Relaxed structures: R-3m CuAlO2(11-20) on P21/m TiS3(001)

3 cells of CuAlO2(11-20) on 5 of TiS3(001), with [1-100] along [100]; the film is strained by +1.6% and +0.4% in the plane and −0.4% along its normal. The learned potential PET-MAD placed the film on the substrate, for up to three pairs of terminations. DFT then relaxed up to 6 Å on each side of the interface, with the rest of the substrate held and the rest of the film rigid, and the same atoms of each slab alone.

The interface (39 Al, 39 Cu, 78 O, 90 S and 30 Ti atoms), relaxed in r2SCAN+rVV10:
276
Lattice="0 4.9879 0 -17.0142 0 0 0 0 56" pbc="T T F"
S -16.169 1.92 6.71
S -12.767 1.92 6.71
S -9.364 1.92 6.71
S -5.961 1.92 6.71
S -2.558 1.92 6.71
S -16.159 4.876 6.706
S -12.756 4.876 6.706
S -9.353 4.876 6.706
S -5.95 4.876 6.706
S -2.547 4.876 6.706
Ti -14.462 0.905 8.206
Ti -11.059 0.905 8.206
Ti -7.656 0.905 8.206
Ti -4.253 0.905 8.206
Ti -0.851 0.905 8.206
S -14.462 3.399 9.106
S -11.059 3.399 9.106
S -7.656 3.399 9.106
S -4.253 3.399 9.106
S -0.85 3.399 9.106
S -16.163 0.9 9.97
S -12.76 0.9 9.97
S -9.357 0.9 9.97
S -5.954 0.9 9.97
S -2.551 0.9 9.97
Ti -16.163 3.394 10.866
Ti -12.761 3.394 10.866
Ti -9.358 3.394 10.866
Ti -5.955 3.394 10.866
Ti -2.552 3.394 10.866
S -14.462 2.369 12.354
S -11.059 2.369 12.354
S -7.656 2.369 12.354
S -4.253 2.369 12.354
S -0.851 2.369 12.354
S -14.462 4.398 12.382
S -11.059 4.398 12.382
S -7.656 4.398 12.382
S -4.253 4.398 12.382
S -0.851 4.398 12.382
S -16.163 1.03 15.416
S -12.761 1.03 15.416
S -9.358 1.03 15.416
S -5.955 1.03 15.416
S -2.552 1.03 15.416
S -16.163 3.06 15.443
S -12.761 3.06 15.443
S -9.358 3.06 15.443
S -5.955 3.06 15.443
S -2.552 3.06 15.443
Ti -14.462 2.034 16.932
Ti -11.059 2.034 16.932
Ti -7.656 2.034 16.932
Ti -4.253 2.034 16.932
Ti -0.851 2.034 16.932
S -14.462 4.532 17.829
S -11.059 4.532 17.829
S -7.656 4.532 17.829
S -4.253 4.532 17.829
S -0.851 4.532 17.829
S -16.163 2.034 18.705
S -12.761 2.034 18.705
S -9.358 2.034 18.705
S -5.955 2.034 18.705
S -2.552 2.034 18.705
Ti -16.163 4.531 19.602
Ti -12.761 4.531 19.602
Ti -9.358 4.531 19.602
Ti -5.955 4.531 19.602
Ti -2.552 4.531 19.602
S -14.462 0.547 21.118
S -11.059 0.547 21.118
S -7.656 0.547 21.118
S -4.253 0.547 21.118
S -0.851 0.547 21.118
S -14.462 3.506 21.091
S -11.059 3.506 21.091
S -7.656 3.506 21.091
S -4.253 3.506 21.091
S -0.851 3.506 21.091
S -16.163 2.167 24.153
S -12.761 2.167 24.153
S -9.358 2.167 24.153
S -5.955 2.167 24.153
S -2.552 2.167 24.153
S -16.163 4.196 24.18
S -12.761 4.196 24.18
S -9.358 4.196 24.18
S -5.955 4.196 24.18
S -2.552 4.196 24.18
Ti -14.462 3.171 25.669
Ti -11.059 3.171 25.669
Ti -7.656 3.171 25.669
Ti -4.253 3.171 25.669
Ti -0.851 3.171 25.669
S -11.06 0.68 26.544
S -7.662 0.645 26.551
S -4.247 0.648 26.566
S -14.456 0.715 26.552
S -0.858 0.714 26.568
S -5.952 3.148 27.443
S -16.167 3.197 27.446
S -12.759 3.192 27.444
S -9.36 3.153 27.443
S -2.553 3.172 27.455
Ti -9.388 0.624 28.317
Ti -5.963 0.596 28.298
Ti -12.729 0.738 28.32
Ti -16.152 0.772 28.298
Ti -2.557 0.681 28.353
S -7.712 1.666 29.683
S -4.413 1.759 29.676
S -0.695 4.594 29.666
S -14.408 4.684 29.682
S -11.047 1.704 29.832
S -11.066 4.647 29.837
S -14.522 1.712 30
S -7.597 4.637 29.994
S -1.024 1.581 30.103
S -4.103 4.762 30.08
O -9.168 0.573 32.414
Cu -11.025 0.704 32.427
O -12.884 0.833 32.41
O -3.482 2.198 32.397
Cu -5.337 2.378 32.403
O -7.184 2.567 32.408
O -14.863 3.824 32.41
Cu -16.709 4.013 32.407
O -1.549 4.196 32.401
Al -2.508 0.708 32.519
Al -13.906 2.308 32.501
Al -8.144 4.084 32.496
Al -8.185 1.571 33.661
Al -2.518 3.199 33.664
Al -13.862 4.822 33.662
Cu -16.701 1.514 33.849
O -14.862 1.454 33.793
O -1.525 1.577 33.796
O -12.877 3.2 33.759
Cu -11.024 3.196 33.811
O -9.171 3.192 33.757
O -3.505 4.824 33.792
O -7.185 4.939 33.788
Cu -5.345 4.885 33.842
O -12.896 0.693 35.176
Cu -11.023 0.703 35.165
O -9.15 0.712 35.176
Al -2.517 0.704 35.21
Al -13.855 2.346 35.202
O -7.229 2.397 35.177
Cu -5.354 2.38 35.17
O -3.481 2.359 35.178
Cu -16.693 4.016 35.172
O -14.818 3.997 35.177
Al -8.191 4.048 35.199
O -1.552 4.038 35.179
Cu -16.694 1.531 36.6
O -14.828 1.528 36.598
Al -8.189 1.544 36.569
O -1.546 1.534 36.6
O -12.887 3.187 36.594
Cu -11.023 3.197 36.595
O -9.159 3.208 36.593
Al -2.517 3.198 36.57
Al -13.858 4.851 36.569
O -7.219 4.867 36.597
Cu -5.353 4.864 36.599
O -3.487 4.862 36.6
O -12.893 0.694 38
Cu -11.023 0.704 38
O -9.154 0.715 38
Al -2.516 0.703 38
Al -13.859 2.365 38
O -7.221 2.357 38
Cu -5.352 2.367 38
O -3.482 2.377 38
Cu -16.695 4.029 38
O -14.825 4.04 38
Al -8.188 4.028 38
O -1.55 4.019 38
Cu -16.695 1.535 39.411
O -14.825 1.546 39.412
Al -8.188 1.534 39.411
O -1.55 1.525 39.412
O -12.893 3.188 39.412
Cu -11.023 3.198 39.411
O -9.154 3.209 39.412
Al -2.516 3.197 39.411
Al -13.859 4.859 39.411
O -7.221 4.851 39.412
Cu -5.352 4.861 39.411
O -3.482 4.871 39.412
O -12.893 0.694 40.823
Cu -11.023 0.704 40.822
O -9.154 0.715 40.823
Al -2.516 0.703 40.822
Al -13.859 2.365 40.822
O -7.221 2.357 40.823
Cu -5.352 2.367 40.822
O -3.482 2.377 40.823
Cu -16.695 4.029 40.822
O -14.825 4.04 40.823
Al -8.188 4.028 40.822
O -1.55 4.019 40.823
Cu -16.695 1.535 42.234
O -14.825 1.546 42.234
Al -8.188 1.534 42.234
O -1.55 1.525 42.234
O -12.893 3.188 42.234
Cu -11.023 3.198 42.234
O -9.154 3.209 42.234
Al -2.516 3.197 42.234
Al -13.859 4.859 42.234
O -7.221 4.851 42.234
Cu -5.352 4.861 42.234
O -3.482 4.871 42.234
O -12.893 0.694 43.645
Cu -11.023 0.704 43.645
O -9.154 0.715 43.645
Al -2.516 0.703 43.645
Al -13.859 2.365 43.645
O -7.221 2.357 43.645
Cu -5.352 2.367 43.645
O -3.482 2.377 43.645
Cu -16.695 4.029 43.645
O -14.825 4.04 43.645
Al -8.188 4.028 43.645
O -1.55 4.019 43.645
Cu -16.695 1.532 45.046
O -14.828 1.535 45.047
O -1.548 1.535 45.047
O -12.891 3.197 45.047
Cu -11.024 3.195 45.046
O -9.157 3.198 45.047
O -7.219 4.86 45.047
Cu -5.353 4.857 45.046
O -3.485 4.861 45.047
Al -8.188 1.535 45.082
Al -2.517 3.197 45.082
Al -13.86 4.86 45.082
Al -2.517 0.703 46.421
Al -13.86 2.365 46.421
Al -8.188 4.028 46.421
O -12.899 0.717 46.489
Cu -11.024 0.702 46.481
O -9.148 0.689 46.489
O -7.228 2.379 46.489
Cu -5.352 2.365 46.481
O -3.476 2.352 46.489
Cu -16.695 4.027 46.481
O -14.819 4.014 46.489
O -1.557 4.042 46.489
Cu -16.696 1.53 47.812
Cu -11.024 3.193 47.812
Cu -5.353 4.856 47.812
O -14.852 1.478 47.861
O -1.524 1.59 47.861
O -9.181 3.141 47.861
O -12.867 3.252 47.861
O -3.51 4.803 47.861
O -7.195 4.915 47.861
Al -8.189 1.534 48.019
Al -2.518 3.196 48.019
Al -13.86 4.859 48.019
Al -2.518 0.703 49.082
Al -13.86 2.366 49.082
Al -8.189 4.028 49.082
O -9.155 0.503 49.328
Cu -11.025 0.703 49.266
O -12.896 0.901 49.33
O -3.484 2.166 49.328
Cu -5.354 2.366 49.266
O -7.225 2.563 49.33
O -14.826 3.828 49.328
Cu -16.697 4.028 49.266
O -1.553 4.226 49.33

The strained slab of R-3m CuAlO2(11-20) alone (39 Al, 39 Cu and 78 O atoms), relaxed in r2SCAN+rVV10:
156
Lattice="0 4.9879 0 -17.0142 0 0 0 0 30.24" pbc="T T F"
O -9.155 0.504 6.614
O -12.896 0.902 6.613
O -3.484 2.167 6.614
O -7.225 2.565 6.613
O -14.826 3.829 6.615
O -1.554 4.228 6.613
Cu -11.025 0.704 6.677
Cu -5.354 2.367 6.677
Cu -16.697 4.029 6.677
Al -2.519 0.704 6.861
Al -13.861 2.366 6.861
Al -8.19 4.029 6.861
Al -8.189 1.535 7.924
Al -2.518 3.197 7.924
Al -13.86 4.86 7.924
Cu -16.696 1.531 8.131
O -14.853 1.479 8.082
O -1.525 1.59 8.082
O -9.182 3.141 8.082
Cu -11.025 3.194 8.131
O -12.868 3.253 8.081
O -3.511 4.804 8.082
O -7.196 4.915 8.081
Cu -5.354 4.856 8.131
O -12.9 0.717 9.454
Cu -11.024 0.703 9.462
O -9.148 0.69 9.454
Al -2.518 0.703 9.522
Al -13.86 2.366 9.522
O -7.228 2.38 9.454
Cu -5.353 2.365 9.462
O -3.477 2.352 9.454
Cu -16.695 4.028 9.462
O -14.819 4.015 9.453
Al -8.189 4.029 9.521
O -1.557 4.043 9.454
Cu -16.695 1.533 10.897
O -14.828 1.535 10.896
Al -8.189 1.535 10.861
O -1.548 1.535 10.896
O -12.891 3.198 10.896
Cu -11.024 3.195 10.897
O -9.157 3.198 10.896
Al -2.517 3.198 10.861
Al -13.86 4.861 10.861
O -7.22 4.86 10.896
Cu -5.353 4.858 10.897
O -3.486 4.861 10.896
O -12.893 0.695 12.298
Cu -11.024 0.705 12.297
O -9.154 0.716 12.298
Al -2.517 0.704 12.297
Al -13.859 2.366 12.297
O -7.222 2.357 12.298
Cu -5.353 2.368 12.297
O -3.483 2.378 12.298
Cu -16.695 4.03 12.297
O -14.826 4.041 12.298
Al -8.188 4.029 12.297
O -1.551 4.02 12.298
Cu -16.695 1.536 13.709
O -14.826 1.547 13.709
Al -8.188 1.535 13.709
O -1.551 1.526 13.709
O -12.893 3.189 13.709
Cu -11.024 3.199 13.709
O -9.154 3.209 13.709
Al -2.517 3.197 13.709
Al -13.859 4.86 13.709
O -7.222 4.851 13.709
Cu -5.353 4.862 13.709
O -3.483 4.872 13.709
O -12.893 0.695 15.12
Cu -11.024 0.705 15.12
O -9.154 0.716 15.12
Al -2.517 0.704 15.12
Al -13.859 2.366 15.12
O -7.222 2.357 15.12
Cu -5.353 2.368 15.12
O -3.483 2.378 15.12
Cu -16.695 4.03 15.12
O -14.826 4.041 15.12
Al -8.188 4.029 15.12
O -1.551 4.02 15.12
Cu -16.695 1.536 16.531
O -14.826 1.547 16.532
Al -8.188 1.535 16.531
O -1.551 1.526 16.532
O -12.893 3.189 16.532
Cu -11.024 3.199 16.531
O -9.154 3.209 16.532
Al -2.517 3.197 16.531
Al -13.859 4.86 16.531
O -7.222 4.851 16.532
Cu -5.353 4.862 16.531
O -3.483 4.872 16.532
O -12.893 0.695 17.943
Cu -11.024 0.705 17.942
O -9.154 0.716 17.943
Al -2.517 0.704 17.942
Al -13.859 2.366 17.942
O -7.222 2.357 17.943
Cu -5.353 2.368 17.942
O -3.483 2.378 17.943
Cu -16.695 4.03 17.942
O -14.826 4.041 17.943
Al -8.188 4.029 17.942
O -1.551 4.02 17.943
Cu -16.696 1.533 19.344
O -14.829 1.536 19.345
O -1.549 1.536 19.344
O -12.892 3.198 19.344
Cu -11.024 3.196 19.344
O -9.157 3.199 19.345
O -7.22 4.861 19.344
Cu -5.353 4.858 19.344
O -3.486 4.861 19.345
Al -8.189 1.536 19.38
Al -2.518 3.198 19.38
Al -13.86 4.861 19.38
Al -2.518 0.704 20.719
Al -13.86 2.366 20.719
Al -8.189 4.029 20.719
O -12.9 0.717 20.786
Cu -11.024 0.703 20.779
O -9.148 0.69 20.787
O -7.229 2.38 20.786
Cu -5.353 2.365 20.779
O -3.477 2.353 20.787
Cu -16.696 4.028 20.779
O -14.82 4.015 20.787
O -1.557 4.043 20.786
Cu -16.696 1.531 22.11
Cu -11.025 3.194 22.11
Cu -5.353 4.856 22.11
O -14.853 1.479 22.158
O -1.525 1.591 22.159
O -9.182 3.142 22.158
O -12.867 3.253 22.159
O -3.51 4.804 22.158
O -7.196 4.916 22.159
Al -8.19 1.535 22.316
Al -2.518 3.197 22.316
Al -13.861 4.86 22.316
Al -2.518 0.704 23.379
Al -13.861 2.367 23.379
Al -8.19 4.029 23.379
O -9.156 0.504 23.625
Cu -11.026 0.704 23.563
O -12.897 0.902 23.627
O -3.484 2.166 23.625
Cu -5.354 2.367 23.563
O -7.225 2.564 23.627
O -14.827 3.829 23.625
Cu -16.697 4.029 23.563
O -1.554 4.227 23.627
